Relaxed surfaces of CoN (F-43m)

Miller indices refer to the conventional cell with roughly a = 4.2 Å. A slab's termination, or an adsorbate's site, needn't be the most stable one. Unless it was free, the lattice is the bulk crystal's, which may come from another functional.

A (111) slab (10 Co and 10 N atoms), relaxed in r2SCAN with the first 8 atoms held:
20
Lattice="2.9771 0 0 0 5.2571 0 0 0 24.4483" pbc="T T F"
N 0 1.835 10.077
N 1.489 4.464 10.077
Co 0 1.885 11.917
Co 1.489 4.514 11.917
N 0 0.149 12.531
N 1.489 2.778 12.531
Co 0 0.199 14.371
Co 1.489 2.828 14.371
Co 0 0.041 7.101
Co 1.489 2.669 7.101
N 1.489 0.929 7.559
N 0 3.557 7.559
Co 1.489 0.948 9.443
Co 0 3.577 9.443
N 1.489 1.099 15.013
N 0 3.727 15.013
Co 1.489 1.127 16.848
Co 0 3.756 16.848
N 0 2.025 17.337
N 1.489 4.654 17.337

A (110) slab (8 Co and 8 N atoms), relaxed in r2SCAN with the first 8 atoms held:
16
Lattice="2.9771 0 0 0 4.3329 0 0 0 24.4399" pbc="T T F"
Co 0 0 9.987
N 1.489 1.083 9.987
Co 1.489 2.166 11.476
N 0 3.25 11.476
Co 0 0 12.964
N 1.489 1.083 12.964
Co 1.489 2.166 14.453
N 0 3.25 14.453
N 1.489 0.918 7.004
Co 0 0.064 7.24
Co 1.489 2.069 8.405
N 0 3.155 8.532
N 1.489 0.989 15.908
Co 0 4.236 16.034
Co 1.489 2.231 17.2
N 0 3.085 17.435

A (331) slab (22 Co and 22 N atoms, net moment 0.1 μB), relaxed in r2SCAN with the first 16 atoms held:
44
Lattice="2.9771 0 0 0 13.3352 0 0 0 24.9024" pbc="T T F"
Co 0 3.559 10.879
Co 1.489 10.226 10.879
N 1.489 4.615 11.121
N 0 11.282 11.121
Co 1.489 1.115 11.847
Co 0 7.782 11.847
N 0 2.171 12.088
N 1.489 8.838 12.088
Co 1.489 5.338 12.814
Co 0 12.006 12.814
N 0 6.394 13.056
N 1.489 13.062 13.056
Co 0 2.894 13.781
Co 1.489 9.562 13.781
N 1.489 3.95 14.023
N 0 10.618 14.023
N 1.489 0.859 7.204
Co 0 13.289 7.26
Co 1.489 10.893 8.059
Co 0 4.236 8.201
N 1.489 5.136 8.219
N 0 11.839 8.306
Co 1.489 1.71 8.809
Co 0 8.493 9.045
N 0 2.747 9.182
N 1.489 9.478 9.153
Co 1.489 5.986 9.824
Co 0 12.705 9.95
N 1.489 0.426 10.147
N 0 7.044 10.111
Co 1.489 0.412 14.77
Co 0 6.982 14.828
N 0 1.494 14.947
N 1.489 8.077 14.916
Co 1.489 4.627 15.733
Co 0 11.209 15.788
N 0 5.589 15.942
N 1.489 12.295 15.94
Co 1.489 8.973 16.466
Co 0 2.199 16.642
N 1.489 3.198 16.796
N 0 9.765 16.877
Co 1.489 13.328 17.415
N 0 0.799 17.78
